Relaxed structures from a DFT study of the aqueous cleavage of the Ge-O bond of GeCl3-OGeH3 (a cluster model of GeO2) by H2O2 (keeping its O-O bond); 3 further explicit waters

They can include metastable forms and fragments. Learned potentials proposed many of the starting structures.

The reactants' complex (3 Cl, 2 Ge, 11 H and 6 O atoms, singlet), relaxed in B3LYP-D4 in a continuum of water:
22
pbc="F F F"
Cl 0.252 0.76 2.623
Ge -0.56 -1.19 2.217
Cl 0.03 -2.517 3.81
Cl -2.704 -1.054 2.19
O -0.033 -1.781 0.663
Ge 1.557 -2.604 0.151
O 1.832 0.998 -0.988
O 1.238 0.806 -2.29
O -1.077 -0.336 -1.434
O -1.978 2.018 -0.31
O 0.492 3.172 -0.149
H 2.677 -1.843 0.866
H 1.528 -2.416 -1.365
H 1.417 -4.059 0.61
H 1.39 1.836 -0.671
H 0.387 0.342 -2.069
H -1.625 -0.871 -2.028
H -0.773 -0.943 -0.72
H -1.747 1.133 -0.679
H -2.379 1.838 0.553
H -0.434 2.819 -0.181
H 0.51 3.893 -0.797

The products' complex (3 Cl, 2 Ge, 11 H and 6 O atoms, singlet), relaxed in B3LYP-D4 in a continuum of water:
22
pbc="F F F"
Cl 0.359 -2.566 -0.796
Ge -0.996 -1.092 -1.75
Cl 0.11 -1.313 -3.789
Cl -2.903 -1.842 -2.589
O 1.269 0.851 1.633
Ge 2.776 0.156 0.726
O -1.741 -0.946 0.004
O -2.802 0.027 0.072
O -0.207 2.378 0.254
O -0.477 -0.829 2.37
O -0.726 0.695 -1.79
H 2.902 -1.241 1.328
H 3.883 1.133 1.122
H 2.393 0.199 -0.752
H 0.706 1.525 1.079
H -3.599 -0.533 0.052
H -0.289 0.962 -2.615
H 0.25 3.15 -0.115
H -0.962 -0.95 1.511
H 0.599 0.135 1.975
H -0.112 -1.7 2.591
H -0.429 1.801 -0.522

An intermediate (3 Cl, 2 Ge, 11 H and 6 O atoms, singlet), relaxed in B3LYP-D4 in a continuum of water:
22
pbc="F F F"
Cl 0.965 -2.916 -2.008
Ge -0.643 -2.048 -0.801
Cl -2.467 -1.452 -1.86
Cl -1.511 -4.093 -0.202
O 0.096 -0.253 -1.179
Ge -0.566 1.323 -1.959
O 2.278 -0.772 1.337
O 2.214 0.23 0.304
O 1.145 2.227 1.629
O -1.232 0.904 1.793
O -0.33 -1.619 0.93
H 0.613 2.271 -1.734
H -1.824 1.688 -1.173
H -0.815 0.955 -3.421
H 1.369 -1.159 1.313
H 0.941 -0.077 -0.655
H 1.043 3.015 1.073
H 1.885 1.047 0.802
H -0.961 0.012 1.484
H -1.836 1.226 1.106
H 0.236 1.834 1.698
H -0.6 -2.342 1.523

An intermediate (3 Cl, 2 Ge, 11 H and 6 O atoms, singlet), relaxed in B3LYP-D4 in a continuum of water:
22
pbc="F F F"
Cl 0.814 -2.249 -3.101
Ge 1.293 -0.778 -1.393
Cl 2.116 0.727 -2.767
Cl 2.654 -2.203 -0.418
O -0.397 -0.633 -0.853
Ge -1.953 -0.687 -1.845
O -1.627 0.831 1.809
O -1.107 -0.505 1.702
O 0.047 2.417 0.222
O 1.527 -0.367 2.55
O 1.8 0.493 0.084
H -2.922 0.063 -0.922
H -2.333 -2.159 -2.035
H -1.677 0.05 -3.159
H 0.336 3.191 0.729
H -0.788 -0.548 0.751
H 1.171 1.289 0.116
H -0.616 1.965 0.792
H -2.548 0.737 1.501
H 1.884 -1.244 2.757
H 0.555 -0.493 2.465
H 1.771 0.101 1.016

An intermediate (3 Cl, 2 Ge, 11 H and 6 O atoms, singlet), relaxed in B3LYP-D4 in a continuum of water:
22
pbc="F F F"
Cl -0.274 3.058 0.591
Ge -1.359 1.079 0.299
Cl -2.433 -1.16 0.167
Cl -3.347 1.99 0.134
O -0.477 0.702 -1.212
Ge -1.145 0.059 -2.813
O 2.646 0.836 1.547
O 1.836 0.663 2.719
O 0.463 -2.592 0.232
O 1.699 -0.498 -0.514
O -0.722 0.511 1.89
H -0.864 -1.447 -2.825
H -2.634 0.411 -2.85
H -0.312 0.829 -3.845
H 2.633 1.8 1.392
H 0.906 0.617 2.358
H -1.05 -0.387 2.075
H 1.273 -1.377 -0.169
H 0.902 0.045 -0.848
H 2.073 0.001 0.278
H 0.651 -2.864 1.145
H -0.466 -2.275 0.246

An intermediate (3 Cl, 2 Ge, 11 H and 6 O atoms, singlet), relaxed in B3LYP-D4 in a continuum of water:
22
pbc="F F F"
Cl 1.76 2.763 -1.408
Ge 0.818 0.717 -1.478
Cl 1.278 0.3 -3.681
Cl 2.626 -0.444 -0.749
O 0.228 0.825 0.387
Ge -1.411 1.466 1.047
O -0.088 -1.301 -1.419
O -1.442 -1.326 -1.907
O -0.382 -2.273 0.939
O 1.308 -0.598 2.359
O -0.917 1.23 -1.834
H -1.497 2.909 0.558
H -1.175 1.334 2.556
H -2.49 0.527 0.512
H 2.261 -0.777 2.399
H -1.624 -0.348 -1.939
H -0.993 1.635 -2.713
H -0.135 -3.21 0.967
H -0.182 -1.674 -0.464
H 1.063 -0.273 3.241
H 0.754 0.332 1.079
H 0.24 -1.814 1.548

An intermediate (3 Cl, 2 Ge, 11 H and 6 O atoms, singlet), relaxed in B3LYP-D4 in a continuum of water:
22
pbc="F F F"
Cl -0.492 -3.695 -0.211
Ge 0.444 -1.583 -0.322
Cl 2.577 -2.362 0.105
Cl 0.773 -1.676 -2.602
O 1.198 0.3 -0.455
Ge 1.543 1.508 -1.85
O -1.267 -0.793 -0.69
O -2.31 -1.22 0.208
O -0.706 0.913 2.313
O -1.485 1.794 0.08
O 0.215 -1.231 1.521
H 0.27 1.547 -2.691
H 2.771 0.952 -2.568
H 1.813 2.794 -1.063
H 1.267 0.713 0.422
H -2.431 -2.159 -0.035
H 0.983 -1.532 2.031
H -0.282 -0.034 1.999
H -2.427 2.023 0.058
H -1.051 1.369 1.44
H -1.412 0.907 -0.362
H 0.011 1.464 2.674

An intermediate (3 Cl, 2 Ge, 11 H and 6 O atoms, singlet), relaxed in B3LYP-D4 in a continuum of water:
22
pbc="F F F"
Cl 3.396 -1.669 1.203
Ge 1.638 -0.259 0.763
Cl 2.696 0.709 -1.011
Cl 2.254 1.32 2.28
O 0.036 0.825 0.231
Ge -0.156 2.527 -0.515
O 0.558 -1.013 2.143
O -0.299 -2.099 1.724
O -0.546 -0.835 -2.484
O -2.237 -0.309 1.064
O 0.924 -1.652 -0.498
H -1.543 2.937 -0.01
H -0.093 2.326 -2.031
H 0.991 3.353 0.059
H -0.42 0.113 -2.656
H -1.148 -1.619 1.547
H 0.358 -1.301 -1.264
H -0.294 -1.274 -3.312
H -2.723 0.15 1.768
H -2.889 -0.483 0.366
H -0.828 0.441 0.55
H 0.324 -2.189 0.08

A reactant or product on its own (3 Cl, 1 Ge, 1 H and 2 O atoms, singlet), relaxed in B3LYP-D4 in a continuum of water:
7
pbc="F F F"
O -0.952 1.119 -1.177
O 0.292 1.091 -0.441
Ge 0.305 -0.374 0.615
Cl 2.129 -0.192 1.713
Cl -1.393 -0.36 1.921
Cl 0.277 -2.172 -0.55
H -0.657 0.888 -2.08
